Relaxed structures: BiAl0.5Lu0.5O3/K0.5Na0.5SbO3 on K0.5Na0.5SbO3(001)

Each layer is strained to the substrate's lattice, and an alloy is one ordered cell. In a superlattice, the layers' middles were held while the interfaces relaxed.

Bulk BiAl0.5Lu0.5O3, strained in its (001) plane, started from a⁻a⁻c⁺ tilts (BiAl0.5Lu0.5O3), relaxed in r2SCAN:
{"group": "P2_1/c", "cell": {"a": 5.516, "b": 5.516, "c": 9.774, "beta": 124.25}, "sites": [["Al", "2b", 0.5, 0, 0], ["Bi", "4e", 0.267, 0.0377, 0.2582], ["Lu", "2c", 0, 0, 0.5], ["O", "4e", 0.1652, 0.0195, 0.7655], ["O", "4e", 0.2756, 0.6844, 0.5562], ["O", "4e", 0.3742, 0.2081, 0.5432]]}

Bulk BiAl0.5Lu0.5O3, strained in its (001) plane, started from a⁻a⁻c⁻ tilts (BiAl0.5Lu0.5O3), relaxed in r2SCAN:
{"group": "P-1", "cell": {"a": 5.516, "b": 5.516, "c": 5.531, "alpha": 116.61, "beta": 119.74, "gamma": 90.0}, "sites": [["Al", "1a", 0, 0, 0], ["Bi", "2i", 0.2229, 0.7767, 0.4491], ["Lu", "1e", 0.5, 0.5, 0], ["O", "2i", 0.1527, 0.6913, 0.9605], ["O", "2i", 0.2082, 0.1431, 0.8837], ["O", "2i", 0.3144, 0.2008, 0.467]]}

Bulk K0.5Na0.5SbO3, strained in its (001) plane, started from a⁻a⁻c⁻ tilts (K0.5Na0.5SbO3), relaxed in r2SCAN:
{"group": "P2/c", "cell": {"a": 5.516, "b": 5.516, "c": 7.87, "beta": 90.24}, "sites": [["K", "2e", 0, 0.4996, 0.25], ["Na", "2f", 0.5, 0.0041, 0.25], ["O", "2e", 0, 0.0328, 0.25], ["O", "2f", 0.5, 0.4468, 0.25], ["O", "4g", 0.2249, 0.2752, 0.5184], ["O", "4g", 0.2844, 0.2159, 0.9764], ["Sb", "2a", 0, 0, 0], ["Sb", "2b", 0.5, 0.5, 0]]}

A superlattice of the two layers (6 Al, 11 Bi, 7 K, 5 Lu, 6 Na, 72 O and 13 Sb atoms), relaxed in r2SCAN:
120
Lattice="5.516 0 0 0 5.516 0 0.0766 -1.5413 48.165" pbc="T T T"
Sb 2.732 2.753 0.002
O 1.547 4.273 0.096
O 4.039 1.222 0.346
O 4.288 3.946 0.349
Bi 5.502 2.371 1.788
O 0.336 0.101 1.883
O 2.398 2.463 2.036
Bi 2.714 0.074 2.165
O 4.259 1.471 3.627
O 3.687 4.133 3.887
Al 2.793 2.492 4.076
Lu 5.497 5.291 4.077
O 1.804 0.922 4.164
O 1.297 3.581 4.531
Bi 2.744 4.824 5.92
O 3.214 2.568 6.005
O 5.076 4.902 6.284
Bi 0.026 2.634 6.359
O 1.496 3.878 7.749
O 0.978 1.044 8.065
Lu 2.786 2.198 8.227
Al 0.028 4.956 8.227
O 4.593 3.351 8.39
O 4.076 0.517 8.706
Bi 0.025 1.784 10.075
O 0.481 5.005 10.148
O 2.347 1.868 10.42
Bi 2.802 5.089 10.494
O 4.268 0.84 11.863
O 3.75 3.522 12.179
Al 2.8 1.917 12.341
Lu 0.042 4.675 12.341
O 1.849 0.312 12.503
O 1.332 2.995 12.819
Bi 2.797 4.262 14.188
O 3.253 1.967 14.262
O 5.119 4.346 14.534
Bi 0.058 2.05 14.607
O 1.494 3.281 15.935
Lu 2.817 1.492 16.384
O 0.968 0.429 16.508
Al 5.499 4.386 16.483
O 4.618 2.693 16.578
O 3.983 -0.183 16.847
Bi 0.125 1.624 18.336
O 0.389 3.958 18.372
O 2.38 1.866 18.498
Bi 2.656 4.222 18.639
O 1.733 -0.036 20.296
O 3.697 3.103 20.303
Al 2.684 1.545 20.418
Lu 5.468 4.291 20.52
O 4.288 0.581 20.55
O 1.099 2.454 20.763
Bi 5.335 1.549 22.338
K 2.665 4.226 22.488
O 3.055 1.537 22.674
O 5.324 3.841 22.707
O 1.208 0.14 24.341
O 3.982 -0.233 24.614
Sb 2.787 1.337 24.623
O 1.576 2.886 24.586
Sb 5.532 4.085 24.662
O 4.403 2.469 24.958
Na 0.099 1.239 26.62
O 2.505 1.152 26.581
K 2.833 4.017 26.585
O 0.196 4.349 26.601
O 4.368 2.473 28.244
O 4.031 -0.252 28.538
Sb 2.802 1.277 28.539
O 1.573 2.806 28.533
Sb 0.045 4.035 28.55
O 1.232 0.089 28.843
Na 5.519 1.303 30.519
O 3.094 1.401 30.493
O 5.422 3.728 30.494
K 2.775 4.047 30.489
O 1.254 0.039 32.166
O 4.053 -0.323 32.449
Sb 2.835 1.217 32.448
O 1.616 2.756 32.448
Sb 0.077 3.975 32.448
O 4.415 2.394 32.731
O 2.568 1.07 34.413
Na 0.135 1.16 34.413
K 2.879 3.93 34.413
O 0.224 4.241 34.413
O 4.415 2.394 36.095
O 4.053 -0.323 36.377
Sb 2.835 1.217 36.377
O 1.616 2.756 36.378
Sb 0.077 3.975 36.377
O 1.254 0.039 36.66
Na 5.534 1.274 38.342
O 3.101 1.363 38.342
O 5.446 3.709 38.342
K 2.79 4.02 38.342
O 1.25 0.027 40.05
O 4.05 -0.354 40.341
Sb 2.84 1.196 40.318
O 1.636 2.746 40.304
Sb 0.085 3.95 40.336
O 4.432 2.359 40.595
O 0.243 -1.349 42.32
Na 0.137 1.102 42.301
O 2.573 1.062 42.292
K 2.89 3.884 42.315
O 4.454 2.326 44.014
O 4.064 -0.38 44.256
Sb 2.861 1.166 44.256
Sb 0.098 3.923 44.327
O 1.663 2.716 44.353
O 1.284 -0.002 44.548
O 3.163 1.245 46.246
Na 5.568 1.236 46.171
O 5.462 3.737 46.278
K 2.833 3.998 46.315
O 1.2 0.035 48.023
Al 0.131 3.823 48.104
